Relaxed structures: Pnma PdSi(101) on I4/m Ti4O5(100)

2 cells of PdSi(101) on 2 of Ti4O5(100), with [010] along [010]; the film is strained by −0.4% and −3.4% in the plane and +1.8% along its normal. The learned potential PET-MAD placed the film on the substrate, for up to three pairs of terminations. DFT then relaxed up to 6 Å on each side of the interface, with the rest of the substrate held and the rest of the film rigid, and the same atoms of each slab alone.

The interface (40 O, 24 Pd, 24 Si and 32 Ti atoms), relaxed in r2SCAN+rVV10:
120
Lattice="0 6.5905 0 -8.2865 0 0 0 0 38.4" pbc="T T F"
O -4.154 6.393 6.656
O -0.011 6.393 6.656
O -6.219 4.443 7.092
O -2.076 4.443 7.092
Ti -4.15 4.641 7.257
Ti -0.007 4.641 7.257
O -4.145 2.63 7.597
O -0.002 2.63 7.597
Ti -6.217 2.627 7.948
Ti -2.074 2.627 7.948
Ti -4.148 0.729 8.203
Ti -0.004 0.729 8.203
O -6.221 0.626 8.487
O -2.077 0.626 8.487
Ti -6.219 5.144 9.102
Ti -2.076 5.144 9.102
O -4.148 5.324 9.093
O -0.005 5.324 9.093
O -6.217 3.25 9.74
O -2.074 3.25 9.74
O -4.144 1.234 10.312
O -0.001 1.234 10.312
Ti -6.216 1.39 10.483
Ti -2.073 1.39 10.483
O -6.211 6.01 11.067
O -2.068 6.01 11.067
Ti -8.282 5.874 11.15
Ti -4.139 5.874 11.15
Ti -6.218 4.013 11.586
Ti -2.074 4.013 11.586
O -4.143 3.894 11.777
O 0 3.894 11.777
Ti -4.143 1.87 12.315
Ti 0 1.87 12.315
O -6.215 2.041 12.432
O -2.072 2.041 12.432
O -4.143 0 13.031
O 0 0 13.031
O -6.215 4.55 13.63
O -2.072 4.55 13.63
Ti -8.285 4.744 13.67
Ti -4.14 4.742 13.666
O -4.147 2.721 14.242
O 0 2.719 14.241
Ti -6.217 2.594 14.513
Ti -2.075 2.568 14.486
O -2.062 0.533 14.984
O -6.21 0.55 14.953
Ti -8.275 0.776 14.98
Ti -4.138 0.775 14.978
Ti -2.068 5.146 15.6
Ti -6.221 5.166 15.573
O -8.285 5.397 15.681
O -4.14 5.398 15.675
O -2.063 3.398 16.303
O -6.22 3.417 16.403
Ti -6.211 1.508 16.826
Ti -2.063 1.558 16.828
O -4.122 1.243 17.039
O -0.013 1.253 17.066
O -2.061 5.893 17.519
O -6.216 6.012 17.472
Ti -8.233 5.917 17.883
Ti -4.189 5.909 17.88
O -4.121 3.984 18.29
O -0.021 4.009 18.359
Ti -6.206 4.134 18.506
O -2.054 2.337 18.703
O -6.206 2.075 18.778
Ti -2.1 4.296 18.832
Ti -4.151 2.136 19.031
Ti -8.26 2.183 19.104
Si -3.826 6.363 20.31
Si -0.312 6.405 20.319
Pd -6.223 6.127 20.892
Pd -6.237 3.138 21.093
Pd -2.1 1.282 21.216
Pd -2.051 4.939 21.251
Si -3.78 3.104 21.387
Si -0.367 3.041 21.671
Si -6.762 1.258 22.573
Si -6.797 4.749 22.7
Si -3.168 1.338 23.294
Si -3.213 4.678 23.357
Pd -0.731 1.421 23.639
Pd -4.962 2.972 23.595
Pd -4.979 6.334 23.594
Pd -0.756 4.613 23.676
Pd -6.699 1.378 25.196
Pd -2.606 3.004 25.197
Pd -6.692 4.644 25.191
Pd -2.573 6.329 25.158
Si -0.202 3.002 25.437
Si -0.179 6.316 25.406
Si -4.937 2.996 26.023
Si -4.937 6.292 26.023
Si -3.031 1.377 26.943
Si -3.031 4.672 26.943
Si -7.775 1.363 27.491
Si -7.775 4.658 27.491
Pd -5.373 1.356 27.781
Pd -1.271 3.014 27.76
Pd -5.373 4.651 27.781
Pd -1.271 6.309 27.76
Pd -2.995 1.363 29.346
Pd -7.154 3.01 29.306
Pd -2.995 4.658 29.346
Pd -7.154 6.306 29.306
Si -4.732 3.01 29.704
Si -4.732 6.305 29.704
Si -1.168 3.007 30.242
Si -1.168 6.302 30.242
Si -7.551 1.365 31.236
Si -7.551 4.66 31.236
Si -3.992 1.368 31.766
Pd -5.781 3.015 31.833
Si -3.992 4.663 31.766
Pd -5.781 6.31 31.833
Pd -1.613 1.359 31.851
Pd -1.613 4.654 31.851

The slab of I4/m Ti4O5(100) alone (40 O and 32 Ti atoms), relaxed in r2SCAN+rVV10:
72
Lattice="0 6.5905 0 -8.2865 0 0 0 0 25.6" pbc="T T F"
O -4.154 6.393 6.552
O -0.011 6.393 6.552
O -6.219 4.443 6.987
O -2.076 4.443 6.987
Ti -4.15 4.641 7.152
Ti -0.007 4.641 7.152
O -4.145 2.63 7.492
O -0.002 2.63 7.492
Ti -6.217 2.627 7.844
Ti -2.074 2.627 7.844
Ti -4.148 0.729 8.098
Ti -0.004 0.729 8.098
O -6.221 0.626 8.383
O -2.077 0.626 8.383
Ti -6.219 5.144 8.997
Ti -2.076 5.144 8.997
O -4.148 5.324 8.988
O -0.005 5.324 8.988
O -6.217 3.25 9.635
O -2.074 3.25 9.635
O -4.144 1.234 10.208
O -0.001 1.234 10.208
Ti -6.216 1.39 10.378
Ti -2.073 1.39 10.378
Ti -8.282 5.874 11.046
Ti -4.139 5.874 11.046
O -6.211 6.01 10.962
O -2.068 6.01 10.962
Ti -6.218 4.013 11.481
Ti -2.074 4.013 11.481
O -4.143 3.894 11.672
O 0 3.894 11.672
Ti -4.143 1.87 12.211
Ti 0 1.87 12.211
O -6.215 2.041 12.328
O -2.072 2.041 12.328
O -4.143 0 12.927
O 0 0 12.927
O -6.215 4.55 13.526
O -2.072 4.55 13.526
Ti -4.177 4.733 13.645
Ti -0.033 4.734 13.645
O -8.177 2.709 14.158
O -4.033 2.71 14.159
Ti -6.073 2.554 14.316
Ti -1.931 2.554 14.318
Ti -4.187 0.733 14.784
Ti -0.044 0.731 14.787
O -6.231 0.608 14.999
O -2.088 0.608 15
Ti -6.029 5.192 15.489
Ti -1.886 5.194 15.491
O -8.133 5.396 15.593
O -3.992 5.399 15.593
O -6.113 3.293 16.148
O -1.97 3.293 16.149
O -8.275 1.282 16.793
O -4.132 1.282 16.793
Ti -6.209 1.423 17.016
Ti -2.067 1.423 17.016
O -6.135 5.887 17.479
O -1.992 5.889 17.484
Ti -8.216 5.87 17.603
Ti -4.069 5.873 17.604
Ti -6.173 3.823 18.029
Ti -2.03 3.824 18.03
O -8.216 4.049 18.44
O -4.073 4.052 18.441
Ti -8.104 1.977 18.657
Ti -3.964 1.976 18.657
O -6.092 2.063 19.017
O -1.949 2.065 19.017

The strained slab of Pnma PdSi(101) alone (24 Pd and 24 Si atoms), relaxed in r2SCAN+rVV10:
48
Lattice="0 6.5905 0 -8.2865 0 0 0 0 24" pbc="T T F"
Pd -2.095 1.424 6.61
Pd -6.226 3.074 6.625
Pd -2.095 4.72 6.61
Pd -6.226 6.37 6.625
Si -3.855 3.072 6.681
Si -3.855 6.367 6.681
Si -0.3 3.072 7.172
Si -0.3 6.368 7.172
Si -6.679 1.426 8.216
Si -6.679 4.722 8.216
Si -3.109 1.426 8.77
Si -3.109 4.721 8.77
Pd -0.7 1.426 9.14
Pd -4.84 3.071 9.13
Pd -0.7 4.721 9.14
Pd -4.84 6.367 9.13
Pd -6.58 1.422 10.717
Pd -2.472 3.08 10.704
Pd -6.58 4.717 10.717
Pd -2.472 6.375 10.704
Si -0.079 3.071 10.954
Si -0.079 6.366 10.954
Si -4.818 3.059 11.542
Si -4.818 6.354 11.542
Si -2.912 1.439 12.462
Si -2.912 4.734 12.462
Si -7.656 1.425 13.01
Si -7.656 4.721 13.01
Pd -5.254 1.419 13.3
Pd -1.152 3.076 13.279
Pd -5.254 4.714 13.3
Pd -1.152 6.372 13.279
Pd -7.035 3.073 14.824
Pd -7.035 6.368 14.824
Pd -2.876 1.425 14.865
Pd -2.876 4.72 14.865
Si -4.613 3.072 15.222
Si -4.613 6.367 15.222
Si -1.049 3.07 15.761
Si -1.049 6.365 15.761
Si -7.432 1.427 16.755
Si -7.432 4.723 16.755
Si -3.873 1.431 17.285
Si -3.873 4.726 17.285
Pd -1.494 1.422 17.369
Pd -5.662 3.077 17.352
Pd -1.494 4.717 17.369
Pd -5.662 6.373 17.352

The interface (40 O, 24 Pd, 24 Si and 32 Ti atoms), relaxed in r2SCAN+rVV10:
120
Lattice="0 6.5905 0 -8.2865 0 0 0 0 38.4" pbc="T T F"
O -6.218 0.4 6.596
O -2.074 0.4 6.596
Ti -4.15 0.382 6.851
Ti -0.006 0.382 6.851
O -4.16 5.044 7.09
O -0.017 5.044 7.09
Ti -6.231 4.974 7.394
Ti -2.087 4.974 7.394
O -6.226 3.113 7.87
O -2.083 3.113 7.87
Ti -6.217 1.313 8.47
Ti -2.074 1.313 8.47
O -4.144 1.316 8.584
O -0.001 1.316 8.584
Ti -8.275 5.826 9.116
Ti -4.132 5.826 9.116
O -6.203 5.963 9.234
O -2.06 5.963 9.234
Ti -6.222 3.972 9.697
Ti -2.079 3.972 9.697
O -4.149 3.885 9.949
O -0.005 3.885 9.949
O -6.217 2.007 10.499
O -2.074 2.007 10.499
Ti -4.143 1.8 10.566
Ti 0 1.8 10.566
O -4.143 6.523 11.133
O 0 6.523 11.133
O -6.215 4.55 11.76
O -2.072 4.55 11.76
Ti -4.143 4.72 11.877
Ti 0 4.72 11.877
O -4.143 2.696 12.416
O 0 2.696 12.416
Ti -6.215 2.579 12.586
Ti -2.072 2.579 12.586
Ti -4.143 0.716 13.031
Ti 0 0.716 13.031
O -6.215 0.599 13.202
O -2.072 0.599 13.202
Ti -6.206 5.156 13.742
Ti -2.109 5.163 13.723
O -0.012 5.301 13.819
O -4.155 5.349 13.876
O -6.226 3.295 14.449
O -2.064 3.297 14.441
O -4.135 1.399 15.02
O -8.285 1.239 15.172
Ti -6.157 1.425 15.178
Ti -2.116 1.439 15.234
O -6.202 5.981 15.683
O -2.082 5.959 15.67
Ti -8.275 5.812 15.774
Ti -4.149 6.062 15.915
Ti -6.283 3.998 16.316
Ti -2.01 3.978 16.328
O -0.006 3.885 16.392
O -4.145 4.026 16.543
Ti -4.155 1.843 17.063
O -6.218 2.079 17.139
Ti -0.013 1.86 17.181
O -2.082 2.065 17.251
O -8.277 6.54 17.598
O -4.154 0.123 17.826
O -2.067 4.63 18.242
O -6.225 4.633 18.266
Ti -4.146 4.93 18.385
O -4.195 2.802 18.847
O -8.211 2.937 18.765
Ti -8.248 4.969 18.876
Ti -2.23 2.897 19.252
Ti -6.156 3.009 19.41
Pd -4.326 1.376 21.07
Pd -4.26 4.708 21.078
Pd -0.118 6.413 21.075
Pd -0.175 2.897 21.215
Si -1.869 4.721 21.195
Si -1.982 1.3 21.326
Si -6.706 4.695 21.439
Si -6.633 1.386 21.719
Si -4.739 3.035 22.731
Si -4.739 6.341 22.727
Si -1.188 6.363 23.313
Si -1.186 3.056 23.364
Pd -7.037 3.148 23.621
Pd -2.943 4.7 23.604
Pd -7.051 6.28 23.595
Pd -2.959 1.407 23.653
Pd -0.551 1.413 25.195
Pd -4.683 3.039 25.216
Pd -0.569 4.721 25.191
Pd -4.69 6.363 25.201
Si -6.469 1.406 25.422
Si -6.45 4.706 25.483
Si -2.91 1.398 26.055
Si -2.91 4.693 26.055
Si -1.004 3.073 26.976
Si -1.004 6.369 26.976
Si -5.748 3.059 27.524
Si -5.748 6.355 27.524
Pd -7.53 1.415 27.793
Pd -3.346 3.053 27.813
Pd -7.53 4.711 27.793
Pd -3.346 6.348 27.813
Pd -5.127 1.412 29.338
Pd -5.127 4.707 29.338
Pd -0.968 3.059 29.378
Pd -0.968 6.355 29.378
Si -2.705 1.411 29.736
Si -2.705 4.706 29.736
Si -7.427 1.409 30.274
Si -7.427 4.704 30.274
Si -5.524 3.062 31.268
Si -5.524 6.357 31.268
Si -1.965 3.065 31.798
Si -1.965 6.36 31.798
Pd -3.754 1.416 31.865
Pd -7.872 3.056 31.883
Pd -3.754 4.712 31.865
Pd -7.872 6.351 31.883

The slab of I4/m Ti4O5(100) alone (40 O and 32 Ti atoms), relaxed in r2SCAN+rVV10:
72
Lattice="0 6.5905 0 -8.2865 0 0 0 0 25.6" pbc="T T F"
O -6.218 0.4 6.588
O -2.074 0.4 6.588
Ti -4.15 0.382 6.842
Ti -0.006 0.382 6.842
O -4.16 5.044 7.082
O -0.017 5.044 7.082
Ti -6.231 4.974 7.386
Ti -2.087 4.974 7.386
O -6.226 3.113 7.862
O -2.083 3.113 7.862
Ti -6.217 1.313 8.461
Ti -2.074 1.313 8.461
O -4.144 1.316 8.576
O -0.001 1.316 8.576
Ti -8.275 5.826 9.108
Ti -4.132 5.826 9.108
O -6.203 5.963 9.226
O -2.06 5.963 9.226
Ti -6.222 3.972 9.689
Ti -2.079 3.972 9.689
O -4.149 3.885 9.941
O -0.005 3.885 9.941
O -6.217 2.007 10.49
O -2.074 2.007 10.49
Ti -4.143 1.8 10.558
Ti 0 1.8 10.558
O -4.143 6.523 11.125
O 0 6.523 11.125
O -6.215 4.55 11.752
O -2.072 4.55 11.752
Ti -4.143 4.72 11.869
Ti 0 4.72 11.869
O -4.143 2.696 12.408
O 0 2.696 12.408
Ti -6.215 2.579 12.578
Ti -2.072 2.579 12.578
Ti -4.143 0.716 13.023
Ti 0 0.716 13.023
O -6.215 0.599 13.193
O -2.072 0.599 13.193
Ti -6.216 5.165 13.694
Ti -2.073 5.165 13.694
O -4.144 5.361 13.841
O -0.001 5.361 13.841
O -6.215 3.39 14.486
O -2.072 3.39 14.486
Ti -6.214 1.524 15.011
Ti -2.071 1.525 15.01
O -4.143 1.287 15.107
O 0 1.287 15.107
O -6.215 6.007 15.641
O -2.071 6.007 15.641
Ti -4.143 5.95 15.953
Ti 0 5.95 15.953
O -4.143 3.944 16.384
O 0 3.944 16.384
Ti -6.215 4.058 16.542
Ti -2.072 4.059 16.543
O -6.216 1.988 16.997
O -2.073 1.989 16.997
Ti -4.145 1.999 17.119
Ti -0.001 1.999 17.119
O -4.144 0.217 17.773
O -0.001 0.217 17.773
Ti -4.143 4.96 18.223
Ti 0 4.96 18.223
O -6.215 4.843 18.589
O -2.071 4.843 18.59
Ti -6.214 2.913 18.764
Ti -2.071 2.914 18.764
O -4.143 2.911 18.992
O 0 2.911 18.992

The interface (40 O, 24 Pd, 24 Si and 32 Ti atoms), relaxed in r2SCAN+rVV10:
120
Lattice="0 6.5905 0 -8.2865 0 0 0 0 38.4" pbc="T T F"
O -6.465 4.513 6.683
O -2.321 4.513 6.683
Ti -4.436 4.612 7.036
Ti -0.293 4.612 7.036
O -4.321 2.59 7.332
O -0.178 2.59 7.332
Ti -6.365 2.771 7.681
Ti -2.221 2.771 7.681
O -6.416 0.748 8.146
Ti -4.342 0.749 8.149
O -2.273 0.748 8.146
Ti -0.198 0.749 8.149
Ti -6.25 5.277 8.669
Ti -2.106 5.277 8.669
O -4.184 5.342 8.9
O -0.041 5.342 8.9
O -6.368 3.343 9.491
O -2.225 3.343 9.491
O -4.368 1.314 10.095
O -0.224 1.314 10.095
Ti -6.458 1.406 10.23
Ti -2.314 1.406 10.23
O -6.246 5.955 10.736
O -2.102 5.955 10.736
Ti -4.158 5.976 10.892
Ti -0.015 5.976 10.892
Ti -6.319 3.962 11.357
Ti -2.176 3.962 11.357
O -4.229 3.96 11.529
O -0.086 3.96 11.529
Ti -4.143 1.87 12.075
Ti 0 1.87 12.075
O -6.215 2.041 12.192
O -2.072 2.041 12.192
O -4.143 0 12.791
O 0 0 12.791
O -6.215 4.55 13.39
O -2.072 4.55 13.39
Ti -4.143 4.72 13.507
Ti 0 4.72 13.507
O -8.274 2.721 14.02
O -4.129 2.723 14.024
Ti -6.205 2.566 14.24
Ti -2.063 2.592 14.27
O -6.183 0.561 14.733
Ti -8.249 0.763 14.684
Ti -4.112 0.769 14.706
O -2.034 0.557 14.755
Ti -6.121 5.196 15.331
Ti -1.976 5.166 15.333
O -8.21 5.378 15.484
O -4.059 5.374 15.475
O -6.168 3.369 16.091
O -2.018 3.395 16.146
Ti -2.037 1.496 16.627
O -8.274 1.254 16.693
Ti -6.201 1.47 16.653
O -4.117 1.268 16.776
O -6.213 6.004 17.266
O -2.069 5.992 17.287
Ti -4.17 5.829 17.447
Ti -0.02 5.88 17.461
Ti -6.146 4.007 17.985
O -4.087 3.96 18.099
O -8.206 4.009 18.153
Ti -1.991 4.072 18.186
O -6.238 2.098 18.578
O -1.998 2.119 18.577
Ti -4.085 2.141 18.933
O -8.217 0.251 19.115
O -4.178 0.124 19.158
Ti -0.003 2.27 19.174
Si -3.84 6.1 20.733
Si -0.208 6.164 20.666
Pd -2 4.62 20.948
Pd -6.192 2.986 21.009
Pd -6.192 5.966 21.115
Pd -2.065 1.049 21.206
Si -3.768 2.901 21.316
Si -0.303 2.841 21.657
Si -6.702 1.19 22.607
Si -6.73 4.462 22.756
Si -3.107 4.522 23.245
Si -3.109 1.207 23.312
Pd -4.904 2.859 23.57
Pd -0.727 4.4 23.609
Pd -4.871 6.178 23.595
Pd -0.686 1.311 23.652
Pd -2.504 6.157 25.141
Pd -6.631 1.216 25.18
Pd -2.553 2.855 25.178
Pd -6.636 4.517 25.182
Si -0.13 6.159 25.366
Si -0.137 2.865 25.451
Si -4.875 2.878 26.011
Si -4.875 6.173 26.011
Si -2.969 1.203 26.931
Si -2.969 4.498 26.931
Si -7.714 1.217 27.479
Si -7.714 4.512 27.479
Pd -1.209 2.861 27.748
Pd -1.209 6.156 27.748
Pd -5.312 1.223 27.768
Pd -5.312 4.518 27.768
Pd -2.934 1.217 29.333
Pd -7.093 2.864 29.293
Pd -2.934 4.512 29.333
Pd -7.093 6.159 29.293
Si -4.671 2.865 29.691
Si -4.671 6.16 29.691
Si -1.106 2.868 30.229
Si -1.106 6.163 30.229
Si -7.49 1.214 31.223
Si -7.49 4.51 31.223
Si -3.93 1.211 31.753
Pd -1.552 1.22 31.838
Pd -5.72 2.86 31.82
Si -3.93 4.506 31.753
Pd -1.552 4.515 31.838
Pd -5.72 6.155 31.82

The slab of I4/m Ti4O5(100) alone (40 O and 32 Ti atoms), relaxed in r2SCAN+rVV10:
72
Lattice="0 6.5905 0 -8.2865 0 0 0 0 25.6" pbc="T T F"
O -6.465 4.513 6.55
O -2.321 4.513 6.55
Ti -4.436 4.612 6.903
Ti -0.293 4.612 6.903
O -4.321 2.59 7.198
O -0.178 2.59 7.198
Ti -6.365 2.771 7.548
Ti -2.221 2.771 7.548
O -6.416 0.748 8.012
Ti -4.342 0.749 8.015
O -2.273 0.748 8.012
Ti -0.198 0.749 8.015
Ti -6.25 5.277 8.536
Ti -2.106 5.277 8.536
O -4.184 5.342 8.767
O -0.041 5.342 8.767
O -6.368 3.343 9.358
O -2.225 3.343 9.358
O -4.368 1.314 9.962
O -0.224 1.314 9.962
Ti -6.458 1.406 10.097
Ti -2.314 1.406 10.097
O -6.246 5.955 10.603
O -2.102 5.955 10.603
Ti -4.158 5.976 10.758
Ti -0.015 5.976 10.758
Ti -6.319 3.962 11.223
Ti -2.176 3.962 11.223
O -4.229 3.96 11.396
O -0.086 3.96 11.396
Ti -4.143 1.87 11.941
Ti 0 1.87 11.941
O -6.215 2.041 12.058
O -2.072 2.041 12.058
O -4.143 0 12.657
O 0 0 12.657
O -6.215 4.55 13.256
O -2.072 4.55 13.256
Ti -4.143 4.72 13.373
Ti 0 4.72 13.373
O -8.228 2.64 13.887
O -4.059 2.705 13.901
Ti -6.104 2.585 14.051
Ti -2.006 2.575 14.069
Ti -0.015 0.588 14.539
Ti -4.15 0.714 14.519
O -6.21 0.622 14.697
O -2.077 0.629 14.671
Ti -6.045 5.203 15.193
Ti -1.86 5.252 15.163
O -8.109 5.29 15.415
O -3.994 5.381 15.378
O -6.108 3.307 15.895
O -1.979 3.337 15.889
O -8.267 1.203 16.585
O -4.119 1.231 16.588
Ti -6.212 1.458 16.678
Ti -2.057 1.475 16.657
O -6.085 5.941 17.166
O -1.94 5.928 17.151
Ti -8.134 5.838 17.522
Ti -4 5.834 17.496
Ti -6.167 3.89 17.727
Ti -2.023 3.869 17.723
O -8.187 3.951 18.121
O -4.045 3.954 18.105
Ti -8.009 1.956 18.438
Ti -3.866 1.958 18.431
O -6.003 2.146 18.66
O -1.866 2.131 18.655
O -8.081 0.163 19.045
O -3.942 0.159 19.019
